Relaxed structures from a DFT study of an adlayer of OH on Al-terminated RuAl(100)

They can include metastable forms and reference structures, such as a clean host or a free molecule. Learned potentials proposed many of the starting structures, and made any amorphous part.

A slab (Al48H14O14Ru36), relaxed in rev-vdW-DF2 with the first 48 atoms held:
112
Lattice="10.7907 0 0 -4.1503 9.9606 0 0 0 25" pbc="T T F"
Al 0 0 6
Al 4.15 0.83 6
Al 8.3 1.66 6
Al 1.66 2.49 6
Al 5.81 3.32 6
Al -0.83 4.15 6
Al 3.32 4.98 6
Al 7.471 5.81 6
Al 0.83 6.64 6
Al 4.98 7.471 6
Al -1.66 8.3 6
Al 2.49 9.131 6
Ru 2.075 0.415 7.496
Ru 6.225 1.245 7.496
Ru -0.415 2.075 7.496
Ru 3.735 2.905 7.496
Ru 7.886 3.735 7.496
Ru 1.245 4.565 7.496
Ru 5.395 5.395 7.496
Ru -1.245 6.225 7.496
Ru 2.905 7.056 7.496
Ru 7.055 7.886 7.496
Ru 0.415 8.716 7.496
Ru 4.565 9.546 7.496
Al 0 0 8.993
Al 4.15 0.83 8.993
Al 8.3 1.66 8.993
Al 1.66 2.49 8.993
Al 5.81 3.32 8.993
Al -0.83 4.15 8.993
Al 3.32 4.98 8.993
Al 7.471 5.81 8.993
Al 0.83 6.64 8.993
Al 4.98 7.471 8.993
Al -1.66 8.3 8.993
Al 2.49 9.131 8.993
Ru 2.075 0.415 10.489
Ru 6.225 1.245 10.489
Ru -0.415 2.075 10.489
Ru 3.735 2.905 10.489
Ru 7.886 3.735 10.489
Ru 1.245 4.565 10.489
Ru 5.395 5.395 10.489
Ru -1.245 6.225 10.489
Ru 2.905 7.056 10.489
Ru 7.055 7.886 10.489
Ru 0.415 8.716 10.489
Ru 4.565 9.546 10.489
Al 8.277 1.674 11.937
Al 3.349 4.968 11.94
Al 0.816 6.639 11.903
Al 4.169 0.803 12.003
Al 1.644 2.513 11.992
Al 5.837 3.317 11.997
Al -0.817 4.164 12.004
Al 7.484 5.776 12.007
Al 4.942 7.475 11.999
Al -1.672 8.322 11.965
Al 2.496 9.126 11.996
Al -4.137 9.954 11.953
Ru -0.471 2.038 13.44
Ru 2.059 0.42 13.487
Ru 6.273 1.225 13.516
Ru 3.745 2.903 13.461
Ru 7.913 3.654 13.526
Ru 1.331 4.709 13.506
Ru 5.365 5.383 13.492
Ru -1.189 6.283 13.479
Ru 2.807 6.997 13.49
Ru 7.038 7.894 13.455
Ru 0.413 8.608 13.472
Ru 4.592 9.644 13.478
Al 1.668 2.516 14.828
Al 7.414 5.834 14.812
Al 4.119 0.795 14.851
Al -0.714 4.214 14.891
Al 4.965 7.47 14.866
Al 2.526 9.081 15.007
Al 5.717 3.331 15.066
Al 3.417 4.951 15.114
Al -1.806 8.372 15.051
Al -4.08 9.937 15.052
Al 8.159 1.521 15.694
O 8.742 3.321 15.844
Al 0.792 6.481 15.787
O 1.452 8.162 16.239
O 9.901 1.019 16.297
O -0.908 7.293 16.286
O 6.587 2.331 16.421
H 8.255 3.962 16.443
O 4.527 4.051 16.38
O -2.962 9.148 16.39
O -0.03 4.932 16.505
O 2.466 5.776 16.511
O 3.402 9.899 16.463
O 1.427 2.647 16.642
O 7.654 5.648 16.6
O 4.232 0.726 16.67
H -0.282 1.701 16.674
H -1.554 6.663 16.703
O 5.024 7.645 16.668
H 0.893 8.804 16.733
H 4.077 9.259 16.81
H 5.969 1.706 16.863
H 0.555 4.22 16.866
H 4.155 3.387 16.992
H -3.442 8.566 17.016
H 3.456 0.365 17.132
H 6.858 5.845 17.125
H 4.361 7.094 17.123
H 1.919 2.022 17.198
H 2.457 5.326 17.376

A slab (Al48H14O14Ru36), relaxed in rev-vdW-DF2 with the first 48 atoms held:
112
Lattice="10.7907 0 0 -4.1503 9.9606 0 0 0 25" pbc="T T F"
Al 0 0 6
Al 4.15 0.83 6
Al 8.3 1.66 6
Al 1.66 2.49 6
Al 5.81 3.32 6
Al -0.83 4.15 6
Al 3.32 4.98 6
Al 7.471 5.81 6
Al 0.83 6.64 6
Al 4.98 7.471 6
Al -1.66 8.3 6
Al 2.49 9.131 6
Ru 2.075 0.415 7.496
Ru 6.225 1.245 7.496
Ru -0.415 2.075 7.496
Ru 3.735 2.905 7.496
Ru 7.886 3.735 7.496
Ru 1.245 4.565 7.496
Ru 5.395 5.395 7.496
Ru -1.245 6.225 7.496
Ru 2.905 7.056 7.496
Ru 7.055 7.886 7.496
Ru 0.415 8.716 7.496
Ru 4.565 9.546 7.496
Al 0 0 8.993
Al 4.15 0.83 8.993
Al 8.3 1.66 8.993
Al 1.66 2.49 8.993
Al 5.81 3.32 8.993
Al -0.83 4.15 8.993
Al 3.32 4.98 8.993
Al 7.471 5.81 8.993
Al 0.83 6.64 8.993
Al 4.98 7.471 8.993
Al -1.66 8.3 8.993
Al 2.49 9.131 8.993
Ru 2.075 0.415 10.489
Ru 6.225 1.245 10.489
Ru -0.415 2.075 10.489
Ru 3.735 2.905 10.489
Ru 7.886 3.735 10.489
Ru 1.245 4.565 10.489
Ru 5.395 5.395 10.489
Ru -1.245 6.225 10.489
Ru 2.905 7.056 10.489
Ru 7.055 7.886 10.489
Ru 0.415 8.716 10.489
Ru 4.565 9.546 10.489
Al 4.138 0.832 11.911
Al 5.803 3.333 11.922
Al 7.458 5.813 11.911
Al -1.667 8.314 11.922
Al 8.297 1.663 11.981
Al 1.674 2.501 12.004
Al -0.832 4.145 11.975
Al 3.322 4.964 12.001
Al 0.827 6.643 11.98
Al 4.994 7.481 12.005
Al 2.488 9.125 11.975
Al 6.643 9.945 12.001
Ru 6.149 1.27 13.422
Ru -0.419 2.081 13.449
Ru -1.322 6.25 13.422
Ru 2.901 7.061 13.449
Ru 2.167 0.385 13.523
Ru 3.854 2.832 13.503
Ru 7.808 3.781 13.455
Ru 5.487 5.366 13.523
Ru 7.174 7.812 13.503
Ru 0.338 8.762 13.455
Ru 1.183 4.612 13.554
Ru 4.503 9.592 13.554
Al 1.7 2.555 14.841
Al 3.341 4.946 14.798
Al 5.021 7.535 14.842
Al -4.129 9.927 14.797
Al 8.247 1.699 14.943
Al 0.777 6.68 14.943
Al -0.888 4.13 14.962
Al 2.433 9.11 14.962
Al 4.204 0.607 15.365
Al 5.946 3.212 15.369
Al 7.525 5.588 15.365
Al -1.525 8.193 15.369
O 9.777 2.413 15.824
O 2.306 7.393 15.825
O 4.489 2.286 16.17
O -2.981 7.267 16.171
H -0.495 1.769 16.395
O 7.144 2.108 16.374
H 2.825 6.749 16.396
O -0.327 7.088 16.374
O 6.278 4.694 16.495
O -1.782 4.874 16.454
O -1.192 9.674 16.495
O 1.539 9.855 16.454
O 0.201 0.245 16.607
H 3.631 2.623 16.565
O 1.932 2.73 16.636
O 3.519 5.224 16.608
H 6.951 7.604 16.565
O 5.253 7.711 16.637
H 2.085 0.102 16.745
H 5.405 5.082 16.746
H 6.659 1.355 16.792
H -0.812 6.336 16.792
H 8.693 4.206 17.094
H 2.922 4.643 17.121
H 1.223 9.187 17.094
H 6.244 9.624 17.121
H 1.518 2.103 17.253
H 4.839 7.085 17.255

A slab (Al48H14O14Ru36), relaxed in rev-vdW-DF2 with the first 48 atoms held:
112
Lattice="10.7907 0 0 -4.1503 9.9606 0 0 0 25" pbc="T T F"
Al 0 0 6
Al 4.15 0.83 6
Al 8.3 1.66 6
Al 1.66 2.49 6
Al 5.81 3.32 6
Al -0.83 4.15 6
Al 3.32 4.98 6
Al 7.471 5.81 6
Al 0.83 6.64 6
Al 4.98 7.471 6
Al -1.66 8.3 6
Al 2.49 9.131 6
Ru 2.075 0.415 7.496
Ru 6.225 1.245 7.496
Ru -0.415 2.075 7.496
Ru 3.735 2.905 7.496
Ru 7.886 3.735 7.496
Ru 1.245 4.565 7.496
Ru 5.395 5.395 7.496
Ru -1.245 6.225 7.496
Ru 2.905 7.056 7.496
Ru 7.055 7.886 7.496
Ru 0.415 8.716 7.496
Ru 4.565 9.546 7.496
Al 0 0 8.993
Al 4.15 0.83 8.993
Al 8.3 1.66 8.993
Al 1.66 2.49 8.993
Al 5.81 3.32 8.993
Al -0.83 4.15 8.993
Al 3.32 4.98 8.993
Al 7.471 5.81 8.993
Al 0.83 6.64 8.993
Al 4.98 7.471 8.993
Al -1.66 8.3 8.993
Al 2.49 9.131 8.993
Ru 2.075 0.415 10.489
Ru 6.225 1.245 10.489
Ru -0.415 2.075 10.489
Ru 3.735 2.905 10.489
Ru 7.886 3.735 10.489
Ru 1.245 4.565 10.489
Ru 5.395 5.395 10.489
Ru -1.245 6.225 10.489
Ru 2.905 7.056 10.489
Ru 7.055 7.886 10.489
Ru 0.415 8.716 10.489
Ru 4.565 9.546 10.489
Al 4.142 0.833 11.906
Al 5.819 3.345 11.903
Al 7.455 5.824 11.891
Al -1.676 8.279 11.91
Al 8.296 1.672 11.989
Al 1.676 2.483 11.988
Al -0.827 4.147 11.982
Al 3.323 4.986 12.011
Al 0.819 6.63 11.994
Al 4.974 7.476 12.021
Al 2.485 9.126 11.979
Al -4.147 9.959 12.001
Ru 6.118 1.302 13.442
Ru 2.185 0.314 13.499
Ru -0.412 2.107 13.482
Ru 3.892 2.879 13.505
Ru 7.816 3.817 13.455
Ru 1.226 4.553 13.491
Ru 5.52 5.373 13.528
Ru -1.353 6.226 13.47
Ru 2.856 7.07 13.544
Ru 7.14 7.8 13.523
Ru 0.308 8.747 13.45
Ru 4.534 9.603 13.525
Al 1.806 2.415 14.739
Al 3.384 5.039 14.844
Al 2.442 9.143 14.834
Al -4.125 9.915 14.789
Al 8.212 1.694 14.912
Al 0.774 6.631 14.94
Al 4.917 7.568 14.912
Al -0.988 4.204 15.094
Al 4.284 0.631 15.388
Al 5.892 3.129 15.418
Al 7.502 5.684 15.446
Al -1.521 8.132 15.394
O -1.005 2.426 15.738
O 0.628 4.855 15.775
H -0.518 1.78 16.339
O 7.206 2.12 16.427
O 4.58 2.175 16.43
H 1.155 4.227 16.353
O 6.163 4.712 16.388
O -2.905 7.286 16.363
O 1.587 9.643 16.411
O -1.201 9.703 16.41
O 8.787 4.795 16.537
O -0.07 7.329 16.458
O 0.179 0.294 16.598
O 1.882 2.719 16.559
O 3.552 5.191 16.64
H 2.093 0.145 16.687
H 3.7 2.558 16.669
H 5.269 5.064 16.669
O 5.249 7.73 16.683
H 7.036 7.665 16.716
H 6.76 1.385 16.901
H 1.165 8.908 16.91
H 1.391 2.111 17.141
H 8.381 4.098 17.09
H -0.404 6.651 17.079
H 6.225 9.672 17.115
H 3.136 4.542 17.232
H 4.694 7.179 17.264

A slab (Al48H16O16Ru36), relaxed in rev-vdW-DF2 with the first 48 atoms held:
116
Lattice="10.7907 0 0 -4.1503 9.9606 0 0 0 25" pbc="T T F"
Al 0 0 6
Al 4.15 0.83 6
Al 8.3 1.66 6
Al 1.66 2.49 6
Al 5.81 3.32 6
Al -0.83 4.15 6
Al 3.32 4.98 6
Al 7.471 5.81 6
Al 0.83 6.64 6
Al 4.98 7.471 6
Al -1.66 8.3 6
Al 2.49 9.131 6
Ru 2.075 0.415 7.496
Ru 6.225 1.245 7.496
Ru -0.415 2.075 7.496
Ru 3.735 2.905 7.496
Ru 7.886 3.735 7.496
Ru 1.245 4.565 7.496
Ru 5.395 5.395 7.496
Ru -1.245 6.225 7.496
Ru 2.905 7.056 7.496
Ru 7.055 7.886 7.496
Ru 0.415 8.716 7.496
Ru 4.565 9.546 7.496
Al 0 0 8.993
Al 4.15 0.83 8.993
Al 8.3 1.66 8.993
Al 1.66 2.49 8.993
Al 5.81 3.32 8.993
Al -0.83 4.15 8.993
Al 3.32 4.98 8.993
Al 7.471 5.81 8.993
Al 0.83 6.64 8.993
Al 4.98 7.471 8.993
Al -1.66 8.3 8.993
Al 2.49 9.131 8.993
Ru 2.075 0.415 10.489
Ru 6.225 1.245 10.489
Ru -0.415 2.075 10.489
Ru 3.735 2.905 10.489
Ru 7.886 3.735 10.489
Ru 1.245 4.565 10.489
Ru 5.395 5.395 10.489
Ru -1.245 6.225 10.489
Ru 2.905 7.056 10.489
Ru 7.055 7.886 10.489
Ru 0.415 8.716 10.489
Ru 4.565 9.546 10.489
Al 8.3 1.659 11.873
Al -0.83 4.149 11.873
Al 0.83 6.64 11.873
Al 2.49 9.13 11.873
Al 4.16 0.817 11.998
Al 1.669 2.487 11.987
Al 5.82 3.308 11.998
Al 3.329 4.977 11.987
Al 7.48 5.798 11.998
Al 4.99 7.467 11.987
Al -1.65 8.288 11.998
Al -4.141 9.958 11.987
Ru 2.119 0.393 13.511
Ru 6.317 1.156 13.463
Ru -0.542 2.182 13.497
Ru 3.779 2.883 13.511
Ru 7.977 3.647 13.463
Ru 1.118 4.672 13.497
Ru 5.439 5.373 13.511
Ru -1.154 6.137 13.463
Ru 2.778 7.162 13.497
Ru 7.099 7.863 13.511
Ru 0.507 8.627 13.463
Ru 4.438 9.652 13.497
Al 10.713 0.081 14.724
Al 1.582 2.571 14.724
Al 3.242 5.062 14.724
Al 4.902 7.552 14.724
Al 4.292 0.669 15.049
Al 5.952 3.159 15.049
Al 7.612 5.649 15.049
Al -1.518 8.139 15.049
Al 8.221 1.635 15.446
Al -0.91 4.125 15.446
Al 0.75 6.615 15.446
Al 2.41 9.105 15.446
O 4.314 2.429 15.745
O 5.974 4.919 15.745
O 7.634 7.409 15.745
O -1.496 9.899 15.745
H 1.864 0.163 16.327
H 3.525 2.653 16.328
H 5.185 5.143 16.328
H 6.845 7.634 16.327
O 7.891 0.05 16.464
O 0.247 0.265 16.549
O 6.89 2.482 16.516
O 9.55 2.541 16.465
O 1.907 2.756 16.549
O 0.42 5.03 16.464
O 8.551 4.973 16.517
O 3.567 5.246 16.549
O -0.58 7.462 16.516
O 2.08 7.521 16.465
O 5.228 7.736 16.549
O 1.08 9.954 16.517
H -0.545 1.877 16.688
H 1.115 4.367 16.688
H 2.775 6.858 16.688
H 4.436 9.347 16.688
H 6.412 1.808 17.043
H 8.073 4.3 17.044
H -1.058 6.788 17.043
H 0.603 9.28 17.044
H 1.531 2.096 17.158
H 3.191 4.586 17.158
H 4.851 7.076 17.158
H 6.511 9.567 17.158

A slab (Al48H16O16Ru36), relaxed in rev-vdW-DF2 with the first 48 atoms held:
116
Lattice="10.7907 0 0 -4.1503 9.9606 0 0 0 25" pbc="T T F"
Al 0 0 6
Al 4.15 0.83 6
Al 8.3 1.66 6
Al 1.66 2.49 6
Al 5.81 3.32 6
Al -0.83 4.15 6
Al 3.32 4.98 6
Al 7.471 5.81 6
Al 0.83 6.64 6
Al 4.98 7.471 6
Al -1.66 8.3 6
Al 2.49 9.131 6
Ru 2.075 0.415 7.496
Ru 6.225 1.245 7.496
Ru -0.415 2.075 7.496
Ru 3.735 2.905 7.496
Ru 7.886 3.735 7.496
Ru 1.245 4.565 7.496
Ru 5.395 5.395 7.496
Ru -1.245 6.225 7.496
Ru 2.905 7.056 7.496
Ru 7.055 7.886 7.496
Ru 0.415 8.716 7.496
Ru 4.565 9.546 7.496
Al 0 0 8.993
Al 4.15 0.83 8.993
Al 8.3 1.66 8.993
Al 1.66 2.49 8.993
Al 5.81 3.32 8.993
Al -0.83 4.15 8.993
Al 3.32 4.98 8.993
Al 7.471 5.81 8.993
Al 0.83 6.64 8.993
Al 4.98 7.471 8.993
Al -1.66 8.3 8.993
Al 2.49 9.131 8.993
Ru 2.075 0.415 10.489
Ru 6.225 1.245 10.489
Ru -0.415 2.075 10.489
Ru 3.735 2.905 10.489
Ru 7.886 3.735 10.489
Ru 1.245 4.565 10.489
Ru 5.395 5.395 10.489
Ru -1.245 6.225 10.489
Ru 2.905 7.056 10.489
Ru 7.055 7.886 10.489
Ru 0.415 8.716 10.489
Ru 4.565 9.546 10.489
Al 4.149 0.829 11.874
Al 5.81 3.32 11.873
Al 7.47 5.809 11.873
Al -1.66 8.3 11.874
Al 10.784 0.008 11.987
Al 8.285 1.664 11.999
Al 1.653 2.498 11.987
Al -0.845 4.155 11.999
Al 3.313 4.988 11.988
Al 0.815 6.644 11.999
Al 4.974 7.478 11.987
Al 2.476 9.135 11.998
Ru 2.221 0.34 13.495
Ru 6.108 1.295 13.462
Ru -0.452 2.107 13.512
Ru 3.883 2.829 13.497
Ru 7.77 3.785 13.463
Ru 1.208 4.597 13.513
Ru 5.542 5.32 13.495
Ru -1.363 6.276 13.463
Ru 2.868 7.087 13.512
Ru 7.204 7.81 13.497
Ru 0.3 8.766 13.462
Ru 4.528 9.578 13.513
Al 1.766 2.449 14.723
Al 3.426 4.94 14.725
Al 5.087 7.429 14.723
Al -4.045 9.92 14.725
Al 8.097 1.729 15.049
Al -1.034 4.22 15.048
Al 0.626 6.709 15.049
Al 2.288 9.199 15.048
Al 4.156 0.747 15.444
Al 5.818 3.237 15.444
Al 7.476 5.728 15.445
Al -1.654 8.217 15.445
O 9.712 2.427 15.746
O 0.583 4.916 15.747
O 2.241 7.406 15.746
O 3.904 9.897 15.747
H -0.565 1.787 16.327
H 1.095 4.273 16.327
H 2.755 6.766 16.327
H 4.415 9.253 16.327
O 0.153 0.332 16.55
O 4.482 2.323 16.463
O 7.111 2.334 16.516
O 1.811 2.819 16.548
O 6.143 4.811 16.465
O 8.771 4.826 16.515
O -2.989 7.303 16.465
O -0.359 7.316 16.517
O 5.132 7.8 16.548
O -1.328 9.792 16.463
O 1.3 9.805 16.514
O 3.472 5.311 16.55
H 1.942 0.217 16.685
H 3.602 2.709 16.686
H 5.262 5.196 16.688
H 6.921 7.688 16.688
H 6.674 1.634 17.043
H 8.335 4.127 17.044
H -0.796 6.616 17.044
H 0.864 9.106 17.043
H 1.349 2.214 17.156
H 3.009 4.712 17.161
H 4.67 7.194 17.155
H 6.335 9.692 17.163

A slab (Al48H16O16Ru36), relaxed in rev-vdW-DF2 with the first 48 atoms held:
116
Lattice="10.7907 0 0 -4.1503 9.9606 0 0 0 25" pbc="T T F"
Al 0 0 6
Al 4.15 0.83 6
Al 8.3 1.66 6
Al 1.66 2.49 6
Al 5.81 3.32 6
Al -0.83 4.15 6
Al 3.32 4.98 6
Al 7.471 5.81 6
Al 0.83 6.64 6
Al 4.98 7.471 6
Al -1.66 8.3 6
Al 2.49 9.131 6
Ru 2.075 0.415 7.496
Ru 6.225 1.245 7.496
Ru -0.415 2.075 7.496
Ru 3.735 2.905 7.496
Ru 7.886 3.735 7.496
Ru 1.245 4.565 7.496
Ru 5.395 5.395 7.496
Ru -1.245 6.225 7.496
Ru 2.905 7.056 7.496
Ru 7.055 7.886 7.496
Ru 0.415 8.716 7.496
Ru 4.565 9.546 7.496
Al 0 0 8.993
Al 4.15 0.83 8.993
Al 8.3 1.66 8.993
Al 1.66 2.49 8.993
Al 5.81 3.32 8.993
Al -0.83 4.15 8.993
Al 3.32 4.98 8.993
Al 7.471 5.81 8.993
Al 0.83 6.64 8.993
Al 4.98 7.471 8.993
Al -1.66 8.3 8.993
Al 2.49 9.131 8.993
Ru 2.075 0.415 10.489
Ru 6.225 1.245 10.489
Ru -0.415 2.075 10.489
Ru 3.735 2.905 10.489
Ru 7.886 3.735 10.489
Ru 1.245 4.565 10.489
Ru 5.395 5.395 10.489
Ru -1.245 6.225 10.489
Ru 2.905 7.056 10.489
Ru 7.055 7.886 10.489
Ru 0.415 8.716 10.489
Ru 4.565 9.546 10.489
Al 0.005 0.001 11.877
Al 1.659 2.487 11.872
Al 3.319 4.981 11.869
Al 4.981 7.467 11.879
Al 4.138 0.836 11.996
Al 8.296 1.665 11.992
Al 5.797 3.324 11.996
Al -0.839 4.157 11.986
Al 7.447 5.817 12.004
Al 0.817 6.648 11.986
Al -1.679 8.309 12.002
Al 2.492 9.141 11.99
Ru 1.977 0.474 13.47
Ru 6.19 1.284 13.505
Ru -0.268 2.005 13.491
Ru 3.618 2.96 13.466
Ru 7.846 3.764 13.514
Ru 1.394 4.484 13.488
Ru 5.268 5.434 13.465
Ru -1.294 6.256 13.506
Ru 3.031 6.974 13.483
Ru 6.936 7.945 13.479
Ru 0.386 8.749 13.506
Ru 4.727 9.463 13.515
Al 8.412 1.598 14.742
Al -0.729 4.108 14.719
Al 0.911 6.593 14.722
Al 2.604 9.1 14.729
Al -1.817 8.38 15.04
Al 3.968 0.905 15.069
Al 5.605 3.39 15.063
Al 7.243 5.895 15.051
Al 1.666 2.379 15.447
Al 3.324 4.925 15.448
Al 4.963 7.44 15.418
Al 6.644 9.842 15.442
O 5.586 1.604 15.747
O 7.215 4.106 15.749
O -1.923 6.576 15.74
O -0.196 9.078 15.748
H 6.113 0.924 16.304
H 7.731 3.469 16.332
H -1.406 5.935 16.317
O 1.983 3.978 16.427
O 3.621 6.525 16.435
H 0.358 8.503 16.358
O 0.336 1.457 16.464
O 2.975 1.515 16.53
O 4.615 4.023 16.523
O -0.691 4.466 16.541
O 6.256 6.522 16.531
O 0.943 6.89 16.517
O -2.822 8.952 16.525
O 2.527 9.443 16.52
O 8.471 2.028 16.554
O 5.272 8.994 16.585
H -0.547 1.852 16.668
H 1.111 4.371 16.666
H 2.749 6.928 16.687
H 3.438 9.306 16.861
H 5.803 5.797 17.013
H -3.167 8.158 16.982
H 2.564 0.816 17.078
H 4.18 3.33 17.063
H -1.152 3.841 17.129
H 0.473 6.297 17.125
H 8.058 1.403 17.175
H 5.596 8.727 17.47

A slab (Al48H17O17Ru36), relaxed in rev-vdW-DF2 with the first 48 atoms held:
118
Lattice="10.7907 0 0 -4.1503 9.9606 0 0 0 25" pbc="T T F"
Al 0 0 6
Al 4.15 0.83 6
Al 8.3 1.66 6
Al 1.66 2.49 6
Al 5.81 3.32 6
Al -0.83 4.15 6
Al 3.32 4.98 6
Al 7.471 5.81 6
Al 0.83 6.64 6
Al 4.98 7.471 6
Al -1.66 8.3 6
Al 2.49 9.131 6
Ru 2.075 0.415 7.496
Ru 6.225 1.245 7.496
Ru -0.415 2.075 7.496
Ru 3.735 2.905 7.496
Ru 7.886 3.735 7.496
Ru 1.245 4.565 7.496
Ru 5.395 5.395 7.496
Ru -1.245 6.225 7.496
Ru 2.905 7.056 7.496
Ru 7.055 7.886 7.496
Ru 0.415 8.716 7.496
Ru 4.565 9.546 7.496
Al 0 0 8.993
Al 4.15 0.83 8.993
Al 8.3 1.66 8.993
Al 1.66 2.49 8.993
Al 5.81 3.32 8.993
Al -0.83 4.15 8.993
Al 3.32 4.98 8.993
Al 7.471 5.81 8.993
Al 0.83 6.64 8.993
Al 4.98 7.471 8.993
Al -1.66 8.3 8.993
Al 2.49 9.131 8.993
Ru 2.075 0.415 10.489
Ru 6.225 1.245 10.489
Ru -0.415 2.075 10.489
Ru 3.735 2.905 10.489
Ru 7.886 3.735 10.489
Ru 1.245 4.565 10.489
Ru 5.395 5.395 10.489
Ru -1.245 6.225 10.489
Ru 2.905 7.056 10.489
Ru 7.055 7.886 10.489
Ru 0.415 8.716 10.489
Ru 4.565 9.546 10.489
Al 4.145 0.834 11.843
Al 5.827 3.34 11.848
Al -1.678 8.279 11.842
Al 7.463 5.813 11.874
Al 10.783 0.004 11.991
Al 8.285 1.665 12.005
Al 1.676 2.487 11.998
Al -0.831 4.15 11.992
Al 3.312 4.991 11.994
Al 0.817 6.644 12.005
Al 4.968 7.481 11.988
Al 2.451 9.148 12.014
Ru 7.797 3.798 13.439
Ru -1.361 6.267 13.45
Ru 2.26 0.259 13.504
Ru 6.054 1.351 13.476
Ru -0.417 2.101 13.504
Ru 3.968 2.827 13.51
Ru 1.221 4.574 13.513
Ru 5.537 5.329 13.488
Ru 2.86 7.098 13.511
Ru 7.196 7.802 13.494
Ru 0.227 8.788 13.464
Ru 4.505 9.581 13.515
Al 3.42 4.928 14.732
Al 5.066 7.442 14.719
Al -4.056 9.922 14.715
Al 1.882 2.383 14.77
Al 8.126 1.723 14.994
Al -1.009 4.223 15.037
Al 0.62 6.697 15.012
Al 2.041 9.352 15.159
Al 7.481 5.713 15.4
Al 5.79 3.133 15.484
Al -1.62 8.318 15.479
O 9.755 2.426 15.706
O 2.206 7.477 15.708
O 0.597 4.909 15.75
O 3.749 9.892 15.752
H -0.556 1.79 16.313
H 1.114 4.247 16.31
H 2.708 6.876 16.329
H 4.258 9.225 16.305
O 6.114 4.791 16.401
O -2.989 7.308 16.39
O 7.246 2.404 16.512
O 8.763 4.821 16.491
O 3.449 5.309 16.544
O -0.344 7.339 16.519
O 5.089 7.805 16.546
O 0.061 0.263 16.561
O 1.8 2.767 16.561
H 5.233 5.197 16.593
H 6.939 7.693 16.67
O -1.529 9.752 16.776
H 1.672 0.079 16.912
O 4.648 2.421 16.875
O 1.179 9.648 16.876
H 8.324 4.088 16.974
H -0.805 6.644 17.035
H 3.028 4.616 17.088
H 4.646 7.174 17.142
H 0.863 8.736 17.093
H 6.133 9.62 17.076
H 6.963 1.735 17.161
H 1.232 2.255 17.16
Al 3.984 0.803 17.355
H 4.665 2.959 17.691
O 3.797 1.157 19.038
H 3.361 0.557 19.655

A slab (Al48H17O17Ru36), relaxed in rev-vdW-DF2 with the first 48 atoms held:
118
Lattice="10.7907 0 0 -4.1503 9.9606 0 0 0 25" pbc="T T F"
Al 0 0 6
Al 4.15 0.83 6
Al 8.3 1.66 6
Al 1.66 2.49 6
Al 5.81 3.32 6
Al -0.83 4.15 6
Al 3.32 4.98 6
Al 7.471 5.81 6
Al 0.83 6.64 6
Al 4.98 7.471 6
Al -1.66 8.3 6
Al 2.49 9.131 6
Ru 2.075 0.415 7.496
Ru 6.225 1.245 7.496
Ru -0.415 2.075 7.496
Ru 3.735 2.905 7.496
Ru 7.886 3.735 7.496
Ru 1.245 4.565 7.496
Ru 5.395 5.395 7.496
Ru -1.245 6.225 7.496
Ru 2.905 7.056 7.496
Ru 7.055 7.886 7.496
Ru 0.415 8.716 7.496
Ru 4.565 9.546 7.496
Al 0 0 8.993
Al 4.15 0.83 8.993
Al 8.3 1.66 8.993
Al 1.66 2.49 8.993
Al 5.81 3.32 8.993
Al -0.83 4.15 8.993
Al 3.32 4.98 8.993
Al 7.471 5.81 8.993
Al 0.83 6.64 8.993
Al 4.98 7.471 8.993
Al -1.66 8.3 8.993
Al 2.49 9.131 8.993
Ru 2.075 0.415 10.489
Ru 6.225 1.245 10.489
Ru -0.415 2.075 10.489
Ru 3.735 2.905 10.489
Ru 7.886 3.735 10.489
Ru 1.245 4.565 10.489
Ru 5.395 5.395 10.489
Ru -1.245 6.225 10.489
Ru 2.905 7.056 10.489
Ru 7.055 7.886 10.489
Ru 0.415 8.716 10.489
Ru 4.565 9.546 10.489
Al 8.356 1.671 11.887
Al 5.811 3.337 11.93
Al 0.836 6.637 11.86
Al -1.702 8.334 11.931
Al 2.435 9.132 11.948
Al 0.001 0.019 11.993
Al 4.153 0.817 12.002
Al 1.675 2.49 12.009
Al -0.892 4.156 11.984
Al 3.362 4.947 11.97
Al 7.506 5.766 12.012
Al 4.982 7.45 11.975
Ru 6.363 1.257 13.418
Ru 1.189 4.649 13.444
Ru 2.798 7.029 13.419
Ru 4.47 9.601 13.404
Ru 2.068 0.393 13.507
Ru -0.451 2.139 13.532
Ru 7.826 3.553 13.477
Ru 5.45 5.381 13.495
Ru -1.114 6.329 13.476
Ru 7.063 7.87 13.463
Ru 0.358 8.587 13.498
Ru 3.891 2.897 13.574
Al 4.843 7.535 14.7
Al 4.253 0.744 14.819
Al 1.8 2.596 14.762
Al 3.257 4.987 14.801
Al 10.62 0.044 14.877
Al 7.67 5.72 14.922
Al 2.454 9.038 15.002
Al -0.742 4.357 15.192
Al -1.744 8.319 15.172
Al 5.523 3.264 15.464
Al 0.526 6.89 15.532
O 7.335 2.834 15.736
O 6.046 5.077 15.706
O 7.556 7.35 15.787
O -2.646 9.846 15.772
O -0.899 2.613 15.918
H 7.722 3.622 16.25
H 5.591 5.711 16.314
O 1.985 7.671 16.325
O 7.071 0.218 16.399
H 1.755 0.647 16.376
O 8.622 4.92 16.355
O 0.404 5.263 16.433
O 9.722 0.205 16.531
H -0.072 2.448 16.462
O 5.107 7.484 16.539
H 6.852 7.549 16.455
O 4.312 0.497 16.611
Al 8.404 1.508 16.573
O 1.611 2.325 16.559
O 3.187 5.212 16.609
O -0.685 7.877 16.606
H 1.306 4.949 16.688
H 2.591 6.965 16.653
H 5.27 9.263 16.805
H 6.223 0.388 16.882
H -0.281 8.698 16.991
H 4.334 1.365 17.085
H 2.274 2.722 17.149
H 3.727 4.542 17.099
H 4.413 7.153 17.135
O 4.881 3.078 17.169
H -1.896 5.388 17.165
H 5.573 3.067 17.857
O 8.119 2.14 18.181
H 8.607 1.821 18.95
